Relaxed structures from a DFT study of these cases:
- a 2-atom Ta cluster on bare TiC(100)
- a single Ta adatom on bare TiC(100)
- a 3-atom Ta cluster on bare TiC(100)
- a 4-atom Ta cluster on bare TiC(100)
- a 5-atom Ta cluster on bare TiC(100)
- a 6-atom Ta cluster on bare TiC(100)

They can include metastable forms and reference structures, such as a clean host or a free molecule. Learned potentials proposed many of the starting structures, and made any amorphous part.

A slab (C52Ta5Ti52, net moment 0.6 μB), relaxed in RPBE with the first 52 atoms held:
109
Lattice="11.0156 0 0 0 11.0156 0 0 0 25" pbc="T T F"
C 0 0 2
Ti 2.118 0.424 2
C 4.237 0.847 2
Ti 6.355 1.271 2
C 8.474 1.695 2
Ti 10.592 2.118 2
C 1.695 2.542 2
Ti 3.813 2.966 2
C 5.932 3.389 2
Ti 8.05 3.813 2
C 10.168 4.237 2
Ti 1.271 4.66 2
C 3.389 5.084 2
Ti 5.508 5.508 2
C 7.626 5.932 2
Ti 9.745 6.355 2
C 0.847 6.779 2
Ti 2.966 7.202 2
C 5.084 7.626 2
Ti 7.202 8.05 2
C 9.321 8.474 2
Ti 0.424 8.897 2
C 2.542 9.321 2
Ti 4.66 9.745 2
C 6.779 10.168 2
Ti 8.897 10.592 2
Ti 0 0 4.16
C 2.118 0.424 4.16
Ti 4.237 0.847 4.16
C 6.355 1.271 4.16
Ti 8.474 1.695 4.16
C 10.592 2.118 4.16
Ti 1.695 2.542 4.16
C 3.813 2.966 4.16
Ti 5.932 3.389 4.16
C 8.05 3.813 4.16
Ti 10.168 4.237 4.16
C 1.271 4.66 4.16
Ti 3.389 5.084 4.16
C 5.508 5.508 4.16
Ti 7.626 5.932 4.16
C 9.745 6.355 4.16
Ti 0.847 6.779 4.16
C 2.966 7.202 4.16
Ti 5.084 7.626 4.16
C 7.202 8.05 4.16
Ti 9.321 8.474 4.16
C 0.424 8.897 4.16
Ti 2.542 9.321 4.16
C 4.66 9.745 4.16
Ti 6.779 10.168 4.16
C 8.897 10.592 4.16
Ti 2.117 0.416 6.312
Ti 6.355 1.27 6.329
Ti 10.588 2.112 6.308
C 1.692 2.539 6.346
Ti 3.813 2.964 6.338
C 5.932 3.389 6.347
Ti 8.05 3.815 6.338
C 10.171 4.24 6.345
Ti 1.275 4.666 6.308
Ti 5.508 5.509 6.329
Ti 9.746 6.363 6.312
C 0.846 6.782 6.342
Ti 2.964 7.202 6.317
Ti 7.205 8.047 6.317
C 9.323 8.476 6.343
Ti 0.424 8.897 6.312
C 2.54 9.319 6.343
Ti 4.658 9.747 6.317
Ti 8.899 10.593 6.317
C 0.001 11.013 6.342
C 4.236 0.841 6.366
C 8.476 1.691 6.365
C 3.388 5.088 6.365
C 7.627 5.938 6.366
C 5.084 7.622 6.357
C 6.779 10.172 6.357
Ti 1.645 2.525 8.416
Ti 5.931 3.389 8.446
Ti 10.219 4.254 8.416
Ti 0.84 6.796 8.441
Ti 5.074 7.659 8.441
Ti 9.334 8.487 8.442
Ti 2.529 9.308 8.442
Ti 6.789 10.136 8.441
Ti 0.007 10.998 8.441
Ti 4.192 0.784 8.484
Ti 8.533 1.653 8.482
Ti 3.33 5.125 8.482
Ti 7.671 5.995 8.484
C 2.103 0.404 8.578
C 10.606 2.107 8.569
C 3.748 2.952 8.632
C 8.114 3.826 8.632
C 1.257 4.672 8.569
C 9.761 6.375 8.578
C 2.949 7.215 8.571
C 7.212 8.07 8.571
C 0.424 8.897 8.567
C 4.651 9.725 8.571
C 8.914 10.58 8.571
C 6.361 1.238 8.677
C 5.502 5.541 8.677
Ta 6.25 1.802 10.73
Ta 3.911 2.981 10.703
Ta 7.952 3.797 10.703
Ta 5.613 4.976 10.73
Ta 5.932 3.389 12.79

A slab (C52Ta5Ti52), relaxed in PBEsol with the first 52 atoms held:
109
Lattice="11.0156 0 0 0 11.0156 0 0 0 25" pbc="T T F"
C 0 0 2
Ti 2.118 0.424 2
C 4.237 0.847 2
Ti 6.355 1.271 2
C 8.474 1.695 2
Ti 10.592 2.118 2
C 1.695 2.542 2
Ti 3.813 2.966 2
C 5.932 3.389 2
Ti 8.05 3.813 2
C 10.168 4.237 2
Ti 1.271 4.66 2
C 3.389 5.084 2
Ti 5.508 5.508 2
C 7.626 5.932 2
Ti 9.745 6.355 2
C 0.847 6.779 2
Ti 2.966 7.202 2
C 5.084 7.626 2
Ti 7.202 8.05 2
C 9.321 8.474 2
Ti 0.424 8.897 2
C 2.542 9.321 2
Ti 4.66 9.745 2
C 6.779 10.168 2
Ti 8.897 10.592 2
Ti 0 0 4.16
C 2.118 0.424 4.16
Ti 4.237 0.847 4.16
C 6.355 1.271 4.16
Ti 8.474 1.695 4.16
C 10.592 2.118 4.16
Ti 1.695 2.542 4.16
C 3.813 2.966 4.16
Ti 5.932 3.389 4.16
C 8.05 3.813 4.16
Ti 10.168 4.237 4.16
C 1.271 4.66 4.16
Ti 3.389 5.084 4.16
C 5.508 5.508 4.16
Ti 7.626 5.932 4.16
C 9.745 6.355 4.16
Ti 0.847 6.779 4.16
C 2.966 7.202 4.16
Ti 5.084 7.626 4.16
C 7.202 8.05 4.16
Ti 9.321 8.474 4.16
C 0.424 8.897 4.16
Ti 2.542 9.321 4.16
C 4.66 9.745 4.16
Ti 6.779 10.168 4.16
C 8.897 10.592 4.16
Ti 2.115 0.415 6.268
C 4.235 0.839 6.309
Ti 6.356 1.267 6.279
C 8.477 1.69 6.308
Ti 10.59 2.112 6.265
C 1.691 2.539 6.293
Ti 3.81 2.963 6.283
C 5.932 3.389 6.279
Ti 8.053 3.816 6.284
C 10.172 4.24 6.293
Ti 1.273 4.666 6.265
C 3.386 5.089 6.308
Ti 5.507 5.512 6.279
C 7.628 5.94 6.309
Ti 9.747 6.364 6.268
C 0.846 6.782 6.291
Ti 2.963 7.202 6.271
C 5.084 7.623 6.302
Ti 7.205 8.048 6.272
C 9.323 8.476 6.292
Ti 0.424 8.897 6.267
C 2.54 9.319 6.292
Ti 4.657 9.746 6.272
C 6.779 10.171 6.302
Ti 8.9 10.592 6.271
C 0.001 11.012 6.291
Ti 1.645 2.525 8.329
Ti 5.931 3.389 8.328
Ti 10.218 4.253 8.329
Ti 0.84 6.795 8.349
Ti 5.074 7.659 8.349
Ti 9.333 8.486 8.349
Ti 2.53 9.308 8.349
Ti 6.788 10.136 8.349
Ti 0.007 10.999 8.349
Ti 4.191 0.785 8.384
Ti 8.533 1.654 8.382
Ti 3.33 5.125 8.382
Ti 7.672 5.994 8.384
C 2.103 0.404 8.473
C 6.361 1.238 8.547
C 10.604 2.107 8.468
C 3.752 2.953 8.503
C 8.11 3.825 8.503
C 1.258 4.671 8.468
C 5.502 5.541 8.547
C 9.76 6.375 8.473
C 2.949 7.215 8.466
C 7.213 8.069 8.466
C 0.424 8.897 8.46
C 4.65 9.725 8.466
C 8.914 10.58 8.466
Ta 3.928 2.986 10.536
Ta 7.935 3.793 10.536
Ta 6.246 1.817 10.553
Ta 5.617 4.962 10.553
Ta 5.931 3.389 12.564

A slab (C52Ta6Ti52, net moment 0.6 μB), relaxed in r2SCAN+rVV10 with the first 52 atoms held:
110
Lattice="11.0156 0 0 0 11.0156 0 0 0 25" pbc="T T F"
C 0 0 2
Ti 2.118 0.424 2
C 4.237 0.847 2
Ti 6.355 1.271 2
C 8.474 1.695 2
Ti 10.592 2.118 2
C 1.695 2.542 2
Ti 3.813 2.966 2
C 5.932 3.389 2
Ti 8.05 3.813 2
C 10.168 4.237 2
Ti 1.271 4.66 2
C 3.389 5.084 2
Ti 5.508 5.508 2
C 7.626 5.932 2
Ti 9.745 6.355 2
C 0.847 6.779 2
Ti 2.966 7.202 2
C 5.084 7.626 2
Ti 7.202 8.05 2
C 9.321 8.474 2
Ti 0.424 8.897 2
C 2.542 9.321 2
Ti 4.66 9.745 2
C 6.779 10.168 2
Ti 8.897 10.592 2
Ti 0 0 4.16
C 2.118 0.424 4.16
Ti 4.237 0.847 4.16
C 6.355 1.271 4.16
Ti 8.474 1.695 4.16
C 10.592 2.118 4.16
Ti 1.695 2.542 4.16
C 3.813 2.966 4.16
Ti 5.932 3.389 4.16
C 8.05 3.813 4.16
Ti 10.168 4.237 4.16
C 1.271 4.66 4.16
Ti 3.389 5.084 4.16
C 5.508 5.508 4.16
Ti 7.626 5.932 4.16
C 9.745 6.355 4.16
Ti 0.847 6.779 4.16
C 2.966 7.202 4.16
Ti 5.084 7.626 4.16
C 7.202 8.05 4.16
Ti 9.321 8.474 4.16
C 0.424 8.897 4.16
Ti 2.542 9.321 4.16
C 4.66 9.745 4.16
Ti 6.779 10.168 4.16
C 8.897 10.592 4.16
Ti 2.119 0.422 6.29
C 4.232 0.839 6.337
Ti 6.353 1.259 6.283
C 8.465 1.676 6.326
Ti 10.587 2.101 6.303
C 1.699 2.538 6.29
Ti 3.808 2.958 6.294
C 5.932 3.389 6.325
Ti 8.055 3.821 6.293
C 10.163 4.242 6.291
Ti 1.277 4.678 6.303
C 3.398 5.103 6.326
Ti 5.51 5.52 6.283
C 7.631 5.94 6.337
Ti 9.744 6.356 6.29
C 0.845 6.787 6.349
Ti 2.971 7.211 6.283
C 5.083 7.631 6.32
Ti 7.206 8.047 6.291
C 9.322 8.463 6.344
Ti 0.424 8.897 6.303
C 2.541 9.332 6.344
Ti 4.657 9.748 6.291
C 6.78 10.163 6.32
Ti 8.892 10.584 6.283
C 0.002 11.007 6.348
Ti 1.687 2.55 8.32
Ti 10.177 4.227 8.321
Ti 4.28 0.796 8.435
Ti 8.431 1.613 8.407
Ti 5.931 3.389 8.362
Ti 3.433 5.165 8.406
Ti 7.581 5.983 8.434
Ti 0.886 6.834 8.434
Ti 5.09 7.652 8.39
Ti 9.308 8.49 8.415
Ti 2.554 9.305 8.415
Ti 6.772 10.143 8.39
Ti 10.978 10.961 8.433
C 6.347 1.232 8.502
C 10.549 2.114 8.515
C 3.85 2.979 8.492
C 8.014 3.8 8.495
C 1.315 4.664 8.515
C 5.516 5.547 8.501
C 2.968 7.237 8.509
C 7.195 8.058 8.506
C 0.424 8.897 8.506
C 4.668 9.737 8.506
C 8.895 10.558 8.509
C 2.099 0.423 8.73
C 9.764 6.355 8.733
Ta 10.52 2.473 10.549
Ta 3.803 2.95 10.482
Ta 8.064 3.831 10.483
Ta 1.34 4.311 10.549
Ta 1.977 1.238 10.659
Ta 9.891 5.554 10.662

A slab (C52Ta6Ti52), relaxed in r2SCAN+rVV10 with the first 52 atoms held:
110
Lattice="11.0156 0 0 0 11.0156 0 0 0 25" pbc="T T F"
C 0 0 2
Ti 2.118 0.424 2
C 4.237 0.847 2
Ti 6.355 1.271 2
C 8.474 1.695 2
Ti 10.592 2.118 2
C 1.695 2.542 2
Ti 3.813 2.966 2
C 5.932 3.389 2
Ti 8.05 3.813 2
C 10.168 4.237 2
Ti 1.271 4.66 2
C 3.389 5.084 2
Ti 5.508 5.508 2
C 7.626 5.932 2
Ti 9.745 6.355 2
C 0.847 6.779 2
Ti 2.966 7.202 2
C 5.084 7.626 2
Ti 7.202 8.05 2
C 9.321 8.474 2
Ti 0.424 8.897 2
C 2.542 9.321 2
Ti 4.66 9.745 2
C 6.779 10.168 2
Ti 8.897 10.592 2
Ti 0 0 4.16
C 2.118 0.424 4.16
Ti 4.237 0.847 4.16
C 6.355 1.271 4.16
Ti 8.474 1.695 4.16
C 10.592 2.118 4.16
Ti 1.695 2.542 4.16
C 3.813 2.966 4.16
Ti 5.932 3.389 4.16
C 8.05 3.813 4.16
Ti 10.168 4.237 4.16
C 1.271 4.66 4.16
Ti 3.389 5.084 4.16
C 5.508 5.508 4.16
Ti 7.626 5.932 4.16
C 9.745 6.355 4.16
Ti 0.847 6.779 4.16
C 2.966 7.202 4.16
Ti 5.084 7.626 4.16
C 7.202 8.05 4.16
Ti 9.321 8.474 4.16
C 0.424 8.897 4.16
Ti 2.542 9.321 4.16
C 4.66 9.745 4.16
Ti 6.779 10.168 4.16
C 8.897 10.592 4.16
C 0.016 -0.001 6.321
Ti 2.135 0.424 6.293
C 4.237 0.841 6.349
Ti 6.347 1.256 6.305
C 8.478 1.696 6.275
Ti 10.597 2.128 6.259
C 1.681 2.549 6.342
Ti 3.806 2.973 6.284
C 5.916 3.395 6.317
Ti 8.046 3.825 6.259
C 10.171 4.223 6.334
Ti 1.268 4.652 6.299
C 3.381 5.081 6.324
Ti 5.494 5.515 6.276
C 7.621 5.928 6.312
Ti 9.754 6.335 6.268
C 0.844 6.789 6.346
Ti 2.957 7.209 6.307
Ti 7.189 8.062 6.306
C 9.331 8.472 6.277
Ti 0.43 8.888 6.26
Ti 4.677 9.746 6.303
C 6.79 10.17 6.338
Ti 8.916 10.592 6.306
C 5.078 7.633 6.351
C 2.546 9.315 6.363
Ti 8.433 1.792 8.29
Ti 9.326 8.357 8.297
Ti 0.11 0.025 8.361
Ti 4.186 0.898 8.419
Ti 1.696 2.563 8.428
Ti 5.895 3.445 8.364
Ti 10.158 4.245 8.421
Ti 3.363 5.081 8.393
Ti 7.622 5.876 8.358
Ti 0.845 6.746 8.427
Ti 5.04 7.555 8.424
C 2.152 0.439 8.477
C 6.381 1.317 8.547
C 3.793 2.968 8.525
C 8.029 3.841 8.481
C 1.267 4.67 8.517
C 5.493 5.51 8.51
C 9.745 6.306 8.499
C 2.964 7.191 8.508
C 7.241 8.023 8.549
Ti 2.528 9.306 8.452
Ti 6.904 10.191 8.467
C 9.035 10.617 8.706
C 10.571 2.088 8.784
C 0.409 8.916 8.791
C 4.657 9.744 8.763
Ta 9.437 1.027 10.47
Ta 9.951 9.463 10.473
Ta 6.607 1.288 10.594
Ta 7.451 8.137 10.596
Ta 5.399 9.893 10.659
Ta 7.836 10.384 11.863

A slab (C52Ta6Ti52), relaxed in RPBE with the first 52 atoms held:
110
Lattice="11.0156 0 0 0 11.0156 0 0 0 25" pbc="T T F"
C 0 0 2
Ti 2.118 0.424 2
C 4.237 0.847 2
Ti 6.355 1.271 2
C 8.474 1.695 2
Ti 10.592 2.118 2
C 1.695 2.542 2
Ti 3.813 2.966 2
C 5.932 3.389 2
Ti 8.05 3.813 2
C 10.168 4.237 2
Ti 1.271 4.66 2
C 3.389 5.084 2
Ti 5.508 5.508 2
C 7.626 5.932 2
Ti 9.745 6.355 2
C 0.847 6.779 2
Ti 2.966 7.202 2
C 5.084 7.626 2
Ti 7.202 8.05 2
C 9.321 8.474 2
Ti 0.424 8.897 2
C 2.542 9.321 2
Ti 4.66 9.745 2
C 6.779 10.168 2
Ti 8.897 10.592 2
Ti 0 0 4.16
C 2.118 0.424 4.16
Ti 4.237 0.847 4.16
C 6.355 1.271 4.16
Ti 8.474 1.695 4.16
C 10.592 2.118 4.16
Ti 1.695 2.542 4.16
C 3.813 2.966 4.16
Ti 5.932 3.389 4.16
C 8.05 3.813 4.16
Ti 10.168 4.237 4.16
C 1.271 4.66 4.16
Ti 3.389 5.084 4.16
C 5.508 5.508 4.16
Ti 7.626 5.932 4.16
C 9.745 6.355 4.16
Ti 0.847 6.779 4.16
C 2.966 7.202 4.16
Ti 5.084 7.626 4.16
C 7.202 8.05 4.16
Ti 9.321 8.474 4.16
C 0.424 8.897 4.16
Ti 2.542 9.321 4.16
C 4.66 9.745 4.16
Ti 6.779 10.168 4.16
C 8.897 10.592 4.16
Ti 2.118 0.422 6.311
Ti 6.353 1.259 6.308
Ti 10.589 2.103 6.336
C 1.698 2.537 6.323
Ti 3.807 2.958 6.327
Ti 8.056 3.821 6.327
C 10.165 4.242 6.323
Ti 1.274 4.676 6.336
Ti 5.51 5.52 6.308
Ti 9.745 6.357 6.311
Ti 2.971 7.21 6.31
C 5.083 7.631 6.346
Ti 7.207 8.046 6.318
Ti 0.424 8.897 6.332
Ti 4.656 9.748 6.318
C 6.78 10.163 6.345
Ti 8.892 10.584 6.31
C 4.232 0.839 6.366
C 8.465 1.676 6.352
C 5.931 3.389 6.352
C 3.398 5.103 6.352
C 7.631 5.94 6.366
C 0.844 6.787 6.378
C 9.322 8.462 6.371
C 2.541 9.332 6.371
C 0.003 11.008 6.378
Ti 1.688 2.553 8.385
Ti 5.932 3.389 8.412
Ti 10.175 4.226 8.385
Ti 5.09 7.652 8.438
Ti 6.772 10.142 8.438
Ti 4.28 0.8 8.493
Ti 8.43 1.616 8.46
Ti 3.433 5.163 8.46
Ti 7.582 5.979 8.492
Ti 0.886 6.832 8.489
Ti 9.309 8.489 8.468
Ti 2.554 9.306 8.468
Ti 10.977 10.962 8.489
C 6.347 1.23 8.569
C 10.548 2.115 8.581
C 3.848 2.977 8.551
C 8.015 3.802 8.551
C 1.315 4.663 8.582
C 5.516 5.549 8.569
C 2.967 7.24 8.577
C 7.194 8.057 8.572
C 0.424 8.897 8.569
C 4.669 9.737 8.573
C 8.895 10.554 8.577
C 2.102 0.419 8.834
C 9.761 6.36 8.834
Ta 10.507 2.461 10.642
Ta 3.834 2.99 10.568
Ta 8.029 3.789 10.568
Ta 1.355 4.317 10.642
Ta 1.987 1.23 10.767
Ta 9.875 5.55 10.768

A slab (C52Ta6Ti52), relaxed in PBEsol with the first 52 atoms held:
110
Lattice="11.0156 0 0 0 11.0156 0 0 0 25" pbc="T T F"
C 0 0 2
Ti 2.118 0.424 2
C 4.237 0.847 2
Ti 6.355 1.271 2
C 8.474 1.695 2
Ti 10.592 2.118 2
C 1.695 2.542 2
Ti 3.813 2.966 2
C 5.932 3.389 2
Ti 8.05 3.813 2
C 10.168 4.237 2
Ti 1.271 4.66 2
C 3.389 5.084 2
Ti 5.508 5.508 2
C 7.626 5.932 2
Ti 9.745 6.355 2
C 0.847 6.779 2
Ti 2.966 7.202 2
C 5.084 7.626 2
Ti 7.202 8.05 2
C 9.321 8.474 2
Ti 0.424 8.897 2
C 2.542 9.321 2
Ti 4.66 9.745 2
C 6.779 10.168 2
Ti 8.897 10.592 2
Ti 0 0 4.16
C 2.118 0.424 4.16
Ti 4.237 0.847 4.16
C 6.355 1.271 4.16
Ti 8.474 1.695 4.16
C 10.592 2.118 4.16
Ti 1.695 2.542 4.16
C 3.813 2.966 4.16
Ti 5.932 3.389 4.16
C 8.05 3.813 4.16
Ti 10.168 4.237 4.16
C 1.271 4.66 4.16
Ti 3.389 5.084 4.16
C 5.508 5.508 4.16
Ti 7.626 5.932 4.16
C 9.745 6.355 4.16
Ti 0.847 6.779 4.16
C 2.966 7.202 4.16
Ti 5.084 7.626 4.16
C 7.202 8.05 4.16
Ti 9.321 8.474 4.16
C 0.424 8.897 4.16
Ti 2.542 9.321 4.16
C 4.66 9.745 4.16
Ti 6.779 10.168 4.16
C 8.897 10.592 4.16
Ti 2.118 0.422 6.279
C 4.234 0.839 6.314
Ti 6.353 1.259 6.266
C 8.463 1.676 6.299
Ti 10.587 2.1 6.282
C 1.698 2.539 6.258
Ti 3.81 2.96 6.274
C 5.932 3.389 6.301
Ti 8.053 3.819 6.274
C 10.165 4.24 6.258
Ti 1.276 4.678 6.282
C 3.4 5.103 6.299
Ti 5.51 5.52 6.266
C 7.629 5.94 6.314
Ti 9.745 6.357 6.279
C 0.846 6.788 6.323
Ti 2.972 7.211 6.266
C 5.084 7.631 6.296
Ti 7.206 8.047 6.273
C 9.322 8.464 6.317
Ti 0.424 8.897 6.283
C 2.541 9.331 6.317
Ti 4.657 9.748 6.273
C 6.779 10.163 6.296
Ti 8.891 10.584 6.266
C 0.001 11.006 6.323
Ti 1.685 2.555 8.279
Ti 5.932 3.389 8.334
Ti 10.178 4.224 8.279
Ti 5.091 7.651 8.349
Ti 6.772 10.144 8.349
Ti 4.279 0.802 8.397
Ti 8.432 1.617 8.37
C 3.842 2.978 8.434
C 8.021 3.8 8.434
Ti 3.431 5.161 8.37
Ti 7.584 5.976 8.397
Ti 0.886 6.831 8.395
Ti 9.309 8.488 8.374
Ti 2.554 9.306 8.374
Ti 10.976 10.963 8.395
C 6.347 1.231 8.467
C 10.548 2.116 8.463
C 1.315 4.663 8.464
C 5.516 5.548 8.467
C 2.968 7.239 8.471
C 7.195 8.056 8.47
C 0.424 8.897 8.47
C 4.668 9.738 8.471
C 8.895 10.555 8.47
C 2.1 0.425 8.678
C 9.763 6.354 8.678
Ta 3.798 2.988 10.418
Ta 8.066 3.79 10.417
Ta 10.519 2.471 10.489
Ta 1.344 4.308 10.489
Ta 1.966 1.244 10.588
Ta 9.897 5.535 10.588

A slab (C52Ta6Ti52), relaxed in RPBE with the first 52 atoms held:
110
Lattice="11.0156 0 0 0 11.0156 0 0 0 25" pbc="T T F"
C 0 0 2
Ti 2.118 0.424 2
C 4.237 0.847 2
Ti 6.355 1.271 2
C 8.474 1.695 2
Ti 10.592 2.118 2
C 1.695 2.542 2
Ti 3.813 2.966 2
C 5.932 3.389 2
Ti 8.05 3.813 2
C 10.168 4.237 2
Ti 1.271 4.66 2
C 3.389 5.084 2
Ti 5.508 5.508 2
C 7.626 5.932 2
Ti 9.745 6.355 2
C 0.847 6.779 2
Ti 2.966 7.202 2
C 5.084 7.626 2
Ti 7.202 8.05 2
C 9.321 8.474 2
Ti 0.424 8.897 2
C 2.542 9.321 2
Ti 4.66 9.745 2
C 6.779 10.168 2
Ti 8.897 10.592 2
Ti 0 0 4.16
C 2.118 0.424 4.16
Ti 4.237 0.847 4.16
C 6.355 1.271 4.16
Ti 8.474 1.695 4.16
C 10.592 2.118 4.16
Ti 1.695 2.542 4.16
C 3.813 2.966 4.16
Ti 5.932 3.389 4.16
C 8.05 3.813 4.16
Ti 10.168 4.237 4.16
C 1.271 4.66 4.16
Ti 3.389 5.084 4.16
C 5.508 5.508 4.16
Ti 7.626 5.932 4.16
C 9.745 6.355 4.16
Ti 0.847 6.779 4.16
C 2.966 7.202 4.16
Ti 5.084 7.626 4.16
C 7.202 8.05 4.16
Ti 9.321 8.474 4.16
C 0.424 8.897 4.16
Ti 2.542 9.321 4.16
C 4.66 9.745 4.16
Ti 6.779 10.168 4.16
C 8.897 10.592 4.16
Ti 2.134 0.424 6.321
Ti 6.348 1.256 6.336
C 8.479 1.695 6.307
Ti 10.596 2.126 6.282
Ti 3.807 2.972 6.311
C 5.917 3.394 6.344
Ti 8.046 3.823 6.287
Ti 1.267 4.653 6.326
Ti 5.495 5.515 6.303
C 7.621 5.929 6.34
Ti 9.753 6.338 6.296
Ti 2.958 7.209 6.334
Ti 7.19 8.062 6.337
C 9.33 8.473 6.31
Ti 0.43 8.889 6.283
Ti 4.675 9.746 6.327
Ti 8.913 10.592 6.324
C 0.014 -0.001 6.353
C 4.237 0.841 6.378
C 1.682 2.549 6.369
C 10.171 4.223 6.361
C 3.382 5.081 6.35
C 0.844 6.789 6.373
C 5.078 7.633 6.38
C 2.546 9.316 6.389
C 6.79 10.17 6.372
Ti 0.112 0.026 8.421
Ti 8.438 1.782 8.351
Ti 5.895 3.443 8.417
Ti 3.364 5.081 8.443
Ti 7.621 5.878 8.41
Ti 9.328 8.367 8.358
C 2.15 0.439 8.54
Ti 4.188 0.897 8.474
Ti 1.697 2.564 8.48
C 8.03 3.838 8.546
Ti 10.159 4.245 8.473
Ti 0.845 6.747 8.48
Ti 5.04 7.558 8.48
Ti 2.529 9.307 8.507
Ti 6.886 10.188 8.533
C 6.38 1.313 8.622
C 3.792 2.969 8.596
C 1.266 4.671 8.586
C 5.492 5.509 8.58
C 9.745 6.307 8.566
C 2.963 7.19 8.574
C 7.238 8.025 8.624
C 9.035 10.617 8.831
C 10.577 2.09 8.881
C 0.414 8.916 8.889
C 4.652 9.745 8.854
Ta 9.463 1.048 10.579
Ta 9.984 9.454 10.583
Ta 6.61 1.31 10.693
Ta 7.463 8.117 10.693
Ta 5.395 9.892 10.772
Ta 7.844 10.385 11.999

A slab (C52Ta6Ti52), relaxed in PBEsol with the first 52 atoms held:
110
Lattice="11.0156 0 0 0 11.0156 0 0 0 25" pbc="T T F"
C 0 0 2
Ti 2.118 0.424 2
C 4.237 0.847 2
Ti 6.355 1.271 2
C 8.474 1.695 2
Ti 10.592 2.118 2
C 1.695 2.542 2
Ti 3.813 2.966 2
C 5.932 3.389 2
Ti 8.05 3.813 2
C 10.168 4.237 2
Ti 1.271 4.66 2
C 3.389 5.084 2
Ti 5.508 5.508 2
C 7.626 5.932 2
Ti 9.745 6.355 2
C 0.847 6.779 2
Ti 2.966 7.202 2
C 5.084 7.626 2
Ti 7.202 8.05 2
C 9.321 8.474 2
Ti 0.424 8.897 2
C 2.542 9.321 2
Ti 4.66 9.745 2
C 6.779 10.168 2
Ti 8.897 10.592 2
Ti 0 0 4.16
C 2.118 0.424 4.16
Ti 4.237 0.847 4.16
C 6.355 1.271 4.16
Ti 8.474 1.695 4.16
C 10.592 2.118 4.16
Ti 1.695 2.542 4.16
C 3.813 2.966 4.16
Ti 5.932 3.389 4.16
C 8.05 3.813 4.16
Ti 10.168 4.237 4.16
C 1.271 4.66 4.16
Ti 3.389 5.084 4.16
C 5.508 5.508 4.16
Ti 7.626 5.932 4.16
C 9.745 6.355 4.16
Ti 0.847 6.779 4.16
C 2.966 7.202 4.16
Ti 5.084 7.626 4.16
C 7.202 8.05 4.16
Ti 9.321 8.474 4.16
C 0.424 8.897 4.16
Ti 2.542 9.321 4.16
C 4.66 9.745 4.16
Ti 6.779 10.168 4.16
C 8.897 10.592 4.16
C 8.478 1.698 6.247
Ti 8.046 3.827 6.243
C 9.329 8.471 6.249
C 0.019 0 6.293
Ti 2.138 0.425 6.269
C 4.236 0.843 6.321
Ti 6.347 1.258 6.286
Ti 10.597 2.128 6.251
C 1.683 2.549 6.315
Ti 3.807 2.973 6.267
C 5.917 3.396 6.293
C 10.17 4.224 6.308
Ti 1.267 4.653 6.28
C 3.381 5.082 6.299
Ti 5.494 5.514 6.26
C 7.621 5.928 6.289
Ti 9.753 6.333 6.251
C 0.844 6.786 6.319
Ti 2.957 7.207 6.285
C 5.077 7.63 6.323
Ti 7.189 8.06 6.287
Ti 0.43 8.887 6.251
C 2.547 9.315 6.332
Ti 4.676 9.746 6.29
C 6.793 10.171 6.307
Ti 8.917 10.593 6.285
Ti 8.429 1.791 8.249
Ti 0.123 0.027 8.319
Ti 5.895 3.442 8.33
Ti 7.619 5.879 8.325
Ti 9.322 8.356 8.255
C 2.155 0.44 8.442
Ti 4.193 0.898 8.377
Ti 1.699 2.563 8.383
C 8.027 3.842 8.446
Ti 10.158 4.243 8.378
Ti 3.364 5.082 8.351
Ti 0.843 6.747 8.384
Ti 5.042 7.559 8.382
Ti 2.532 9.308 8.404
Ti 6.899 10.191 8.414
C 6.38 1.311 8.492
C 3.792 2.971 8.486
C 1.265 4.668 8.479
C 5.49 5.509 8.473
C 9.743 6.303 8.462
C 2.962 7.19 8.473
C 7.236 8.027 8.495
C 10.572 2.084 8.731
C 0.408 8.918 8.735
C 4.663 9.746 8.682
C 9.045 10.619 8.685
Ta 9.436 1.021 10.402
Ta 9.948 9.466 10.403
Ta 6.595 1.286 10.531
Ta 7.439 8.132 10.532
Ta 5.391 9.891 10.583
Ta 7.816 10.379 11.776
